Relaxed structures: Fm-3m PbF2(111) on R-3 SbI3(0001)

3 cells of PbF2(111) on 1 of SbI3(0001), with [1-21] along [1-210]; the film is strained by +2.9% and +2.9% in the plane and −3.0% along its normal. The learned potential PET-MAD placed the film on the substrate, for up to three pairs of terminations. DFT then relaxed up to 6 Å on each side of the interface, with the rest of the substrate held and the rest of the film rigid, and the same atoms of each slab alone.

The interface (36 F, 18 I, 18 Pb and 6 Sb atoms), relaxed in r2SCAN+rVV10:
78
Lattice="7.4315 0 0 -3.7157 6.4359 0 0 0 51.2" pbc="T T F"
I 1.218 2.159 6.885
I -2.451 4.308 6.883
I 1.245 6.409 6.885
Sb 0.004 4.295 8.626
Sb 0.005 0.001 8.665
I -1.205 2.13 10.41
I 2.479 4.321 10.408
I -1.262 6.42 10.414
I 4.919 0.023 13.749
I 1.276 2.164 13.749
I 4.952 4.249 13.749
Sb 3.716 2.145 15.492
Sb 0 4.291 15.553
I -1.237 2.187 17.296
I 2.44 4.271 17.296
I -1.203 6.413 17.296
I 4.96 0.014 20.658
I 1.215 2.109 20.657
I 4.89 4.301 20.655
Sb 3.688 2.138 22.446
Sb 3.687 6.429 22.409
I 2.447 0.015 24.19
I 6.14 2.122 24.192
I 2.466 4.27 24.193
F -0.039 4.293 26.773
F 7.393 0.004 26.864
F 3.679 2.143 26.887
Pb 1.197 2.148 27.3
Pb 4.91 4.292 27.3
Pb 1.199 6.433 27.302
F 6.17 2.164 28.137
F 2.415 4.298 28.133
F -1.27 6.418 28.135
F 4.921 0.01 29.681
F 1.208 2.137 29.679
F 4.915 4.287 29.68
Pb 2.441 0.004 30.544
Pb 6.156 2.143 30.544
Pb 2.445 4.291 30.539
F 7.396 0 31.333
F 3.68 2.145 31.333
F -0.036 4.291 31.333
F 2.442 0 33.065
F 6.158 2.145 33.065
F 2.442 4.291 33.065
Pb 7.397 0.003 33.851
Pb 3.681 2.148 33.851
Pb -0.034 4.293 33.851
F 4.918 0 34.633
F 1.203 2.145 34.633
F 4.918 4.291 34.633
F 7.397 0 36.366
F 3.681 2.145 36.366
F -0.035 4.291 36.366
Pb 4.92 0.003 37.151
Pb 1.204 2.148 37.151
Pb 4.92 4.293 37.151
F 2.441 0 37.934
F 6.157 2.145 37.934
F 2.441 4.291 37.934
F 4.92 0 39.666
F 1.204 2.145 39.666
F 4.92 4.291 39.666
Pb 6.16 2.143 40.476
Pb 2.444 4.288 40.476
Pb -1.272 6.433 40.476
F 7.398 0.001 41.362
F 3.682 2.147 41.362
F -0.033 4.292 41.362
F 2.449 0 42.884
F 6.165 2.146 42.884
F 2.449 4.291 42.884
Pb 3.675 2.14 43.751
Pb -0.04 4.285 43.751
Pb 3.675 6.43 43.751
F 4.925 0 44.249
F 1.21 2.145 44.249
F 4.925 4.29 44.249

The strained slab of Fm-3m PbF2(111) alone (36 F and 18 Pb atoms), relaxed in r2SCAN+rVV10:
54
Lattice="7.4315 0 0 -3.7157 6.4359 0 0 0 30.72" pbc="T T F"
F 7.393 0.001 6.663
F 3.677 2.147 6.663
F -0.039 4.292 6.663
Pb 1.193 2.143 7.145
Pb 4.909 4.288 7.146
Pb 1.193 6.434 7.144
F 2.439 0.002 7.991
F 6.155 2.147 7.99
F 2.44 4.292 7.99
F 1.197 2.145 9.517
F 4.913 4.289 9.517
F 1.198 6.434 9.517
Pb 2.436 0 10.396
Pb 6.152 2.146 10.396
Pb 2.436 4.29 10.396
F 3.675 2.144 11.191
F -0.041 4.289 11.191
F 3.675 6.434 11.191
F 6.153 2.144 12.924
F 2.438 4.289 12.924
F -1.278 6.434 12.924
Pb 7.392 0.001 13.71
Pb 3.677 2.147 13.71
Pb -0.039 4.292 13.71
F 1.198 2.144 14.492
F 4.914 4.289 14.492
F 1.198 6.434 14.492
F 3.676 2.144 16.225
F -0.04 4.289 16.225
F 3.676 6.434 16.225
Pb 4.915 0.001 17.01
Pb 1.2 2.147 17.01
Pb 4.915 4.292 17.01
F 6.152 2.144 17.792
F 2.437 4.289 17.792
F -1.279 6.434 17.792
F 1.199 2.144 19.525
F 4.915 4.289 19.525
F 1.199 6.434 19.525
Pb 6.155 2.141 20.335
Pb 2.439 4.286 20.335
Pb -1.276 6.432 20.335
F 7.393 0 21.22
F 3.678 2.145 21.22
F -0.038 4.29 21.22
F 6.16 2.144 22.743
F 2.445 4.289 22.743
F -1.271 6.434 22.743
Pb 3.671 2.138 23.61
Pb -0.045 4.284 23.61
Pb 3.671 6.429 23.61
F 1.205 2.143 24.108
F 4.921 4.289 24.108
F 1.205 6.434 24.108
